Relaxed structures: Fm-3m PbSe(100) on Fm-3m CaTe(100)

5 cells of PbSe(100) on 5 of CaTe(100), with [03-1] along [01-3]; the film is strained by +3.5% and +3.5% in the plane and −0.9% along its normal. The learned potential PET-MAD placed the film on the substrate, for up to three pairs of terminations. DFT then relaxed up to 6 Å on each side of the interface, with the rest of the substrate held and the rest of the film rigid, and the same atoms of each slab alone.

The interface (30 Ca, 40 Pb, 40 Se and 30 Te atoms), relaxed in r2SCAN+rVV10:
140
Lattice="4.497 8.994 0 -8.994 4.497 0 0 0 53.76" pbc="T T F"
Te -8.991 4.496 6.582
Te -4.494 4.496 6.582
Te 0.003 4.496 6.582
Te -4.494 8.993 6.582
Te 0.003 8.993 6.582
Ca -2.244 2.248 6.747
Ca -6.741 6.745 6.747
Ca -2.244 6.745 6.747
Ca 2.253 6.745 6.747
Ca -2.244 11.242 6.747
Te -2.246 2.25 9.839
Ca -8.987 4.5 9.787
Ca -4.49 4.5 9.787
Ca 0.007 4.5 9.787
Te -6.743 6.747 9.839
Te -2.246 6.747 9.839
Te 2.251 6.747 9.839
Ca -4.49 8.997 9.787
Ca 0.007 8.997 9.787
Te -2.246 11.244 9.839
Te 0 0 12.993
Ca -2.248 2.248 12.993
Te -4.497 4.497 12.993
Te 0 4.497 12.993
Ca -6.745 6.745 12.993
Ca -2.248 6.745 12.993
Ca 2.248 6.745 12.993
Te -4.497 8.994 12.993
Te 0 8.994 12.993
Ca -2.248 11.242 12.993
Ca 0 0 16.172
Te -2.248 2.248 16.172
Ca -4.497 4.497 16.172
Ca 0 4.497 16.172
Te -6.745 6.745 16.172
Te -2.248 6.745 16.172
Te 2.248 6.745 16.172
Ca -4.497 8.994 16.172
Ca 0 8.994 16.172
Te -2.248 11.242 16.172
Ca -2.259 2.246 19.346
Te -8.979 4.504 19.333
Te -4.508 4.512 19.323
Ca -6.75 6.765 19.327
Ca -2.215 6.753 19.349
Te -4.502 8.99 19.345
Te -0.003 9.007 19.347
Te 0.003 4.485 19.358
Ca 2.228 6.762 19.354
Ca -2.247 11.221 19.35
Ca -8.965 4.486 22.431
Ca -4.493 4.515 22.395
Te -2.274 2.245 22.508
Ca -0.036 4.454 22.544
Te -2.207 6.737 22.515
Te 2.223 6.791 22.505
Ca -4.52 9.022 22.465
Te -2.263 11.219 22.544
Te -6.727 6.764 22.558
Ca 0.015 9.026 22.59
Se 0.251 9.507 25.749
Pb -3.717 3.391 25.8
Se -0.695 3.478 25.757
Se -7.075 4.189 25.844
Pb -0.672 6.422 25.839
Pb 3.197 8.727 25.843
Se -3.552 6.965 25.923
Pb -6.66 7.096 25.861
Pb -2.99 10.04 25.937
Se -5.925 10.336 25.93
Se -3.827 3.642 28.676
Pb -7.085 4.141 28.74
Se 3.317 9.087 28.704
Pb -0.745 3.267 28.751
Pb 2.807 5.862 28.794
Se -0.296 6.403 28.765
Pb -3.532 6.835 28.79
Pb 0.133 9.497 28.817
Se -2.925 9.997 28.846
Se -6.594 7.287 28.866
Se -0.738 3.238 31.916
Pb -3.886 3.687 31.916
Se -7.034 4.137 31.916
Se 2.859 5.936 31.916
Pb -0.288 6.386 31.916
Se -3.436 6.835 31.916
Pb -6.584 7.285 31.916
Pb 3.309 9.084 31.916
Se 0.161 9.533 31.916
Pb -2.987 9.983 31.916
Pb -0.738 3.238 34.962
Se -3.886 3.687 34.962
Pb -7.034 4.137 34.962
Pb 2.859 5.936 34.962
Se -0.288 6.386 34.962
Pb -3.436 6.835 34.962
Se -6.584 7.285 34.962
Se 3.309 9.084 34.962
Pb 0.161 9.533 34.962
Se -2.987 9.983 34.962
Se -0.738 3.238 38.007
Pb -3.886 3.687 38.007
Se -7.034 4.137 38.007
Se 2.859 5.936 38.007
Pb -0.288 6.386 38.007
Se -3.436 6.835 38.007
Pb -6.584 7.285 38.007
Pb 3.309 9.084 38.007
Se 0.161 9.533 38.007
Pb -2.987 9.983 38.007
Pb -0.738 3.238 41.052
Se -3.886 3.687 41.052
Pb -7.034 4.137 41.052
Pb 2.859 5.936 41.052
Se -0.288 6.386 41.052
Pb -3.436 6.835 41.052
Se -6.584 7.285 41.052
Se 3.309 9.084 41.052
Pb 0.161 9.533 41.052
Se -2.987 9.983 41.052
Se -0.74 3.221 44.279
Pb -3.877 3.68 44.298
Se -7.036 4.121 44.279
Se 2.857 5.919 44.279
Pb -0.279 6.379 44.298
Se -3.438 6.819 44.279
Pb -6.575 7.278 44.298
Pb 3.318 9.077 44.298
Se 0.159 9.517 44.279
Pb -2.977 9.976 44.298
Pb -0.744 3.237 47.109
Se -3.877 3.665 47.148
Pb -7.04 4.136 47.109
Pb 2.854 5.935 47.109
Se -0.279 6.363 47.148
Pb -3.442 6.834 47.109
Se -6.575 7.262 47.148
Se 3.319 9.061 47.148
Pb 0.155 9.533 47.109
Se -2.977 9.96 47.148

The strained slab of Fm-3m PbSe(100) alone (40 Pb and 40 Se atoms), relaxed in r2SCAN+rVV10:
80
Lattice="4.497 8.994 0 -8.994 4.497 0 0 0 34.56" pbc="T T F"
Se -0.642 3.323 6.621
Se -6.935 4.221 6.622
Se 2.956 6.021 6.621
Se -3.34 6.92 6.622
Se 0.259 9.618 6.622
Pb -4.042 3.607 6.686
Pb -0.446 6.306 6.686
Pb -6.74 7.205 6.686
Pb 3.152 9.005 6.686
Pb -3.145 9.904 6.686
Pb -0.784 3.214 9.521
Se -3.848 3.737 9.546
Pb -7.079 4.114 9.52
Pb 2.813 5.913 9.52
Se -0.251 6.435 9.546
Pb -3.483 6.812 9.521
Se -6.546 7.334 9.546
Se 3.347 9.133 9.546
Pb 0.115 9.51 9.521
Se -2.95 10.032 9.546
Se -0.772 3.236 12.707
Pb -3.92 3.686 12.707
Se -7.067 4.135 12.707
Se 2.826 5.934 12.707
Pb -0.322 6.384 12.707
Se -3.47 6.833 12.707
Pb -6.618 7.283 12.707
Pb 3.276 9.082 12.707
Se 0.128 9.532 12.707
Pb -3.02 9.981 12.707
Pb -0.772 3.236 15.753
Se -3.92 3.686 15.753
Pb -7.067 4.135 15.753
Pb 2.826 5.934 15.753
Se -0.322 6.384 15.753
Pb -3.47 6.833 15.753
Se -6.618 7.283 15.753
Se 3.276 9.082 15.753
Pb 0.128 9.532 15.753
Se -3.02 9.981 15.753
Se -0.772 3.236 18.798
Pb -3.92 3.686 18.798
Se -7.067 4.135 18.798
Se 2.826 5.934 18.798
Pb -0.322 6.384 18.798
Se -3.47 6.833 18.798
Pb -6.618 7.283 18.798
Pb 3.276 9.082 18.798
Se 0.128 9.532 18.798
Pb -3.02 9.981 18.798
Pb -0.772 3.236 21.843
Se -3.92 3.686 21.843
Pb -7.067 4.135 21.843
Pb 2.826 5.934 21.843
Se -0.322 6.384 21.843
Pb -3.47 6.833 21.843
Se -6.618 7.283 21.843
Se 3.276 9.082 21.843
Pb 0.128 9.532 21.843
Se -3.02 9.981 21.843
Se -0.774 3.219 25.07
Pb -3.91 3.679 25.089
Se -7.069 4.119 25.07
Se 2.824 5.918 25.07
Pb -0.313 6.377 25.089
Se -3.472 6.817 25.07
Pb -6.608 7.276 25.089
Pb 3.285 9.075 25.089
Se 0.126 9.515 25.07
Pb -3.011 9.974 25.089
Pb -0.778 3.235 27.9
Se -3.91 3.663 27.939
Pb -7.073 4.134 27.9
Pb 2.82 5.933 27.9
Se -0.312 6.361 27.939
Pb -3.476 6.832 27.9
Se -6.608 7.261 27.939
Se 3.285 9.059 27.939
Pb 0.122 9.531 27.9
Se -3.011 9.959 27.939
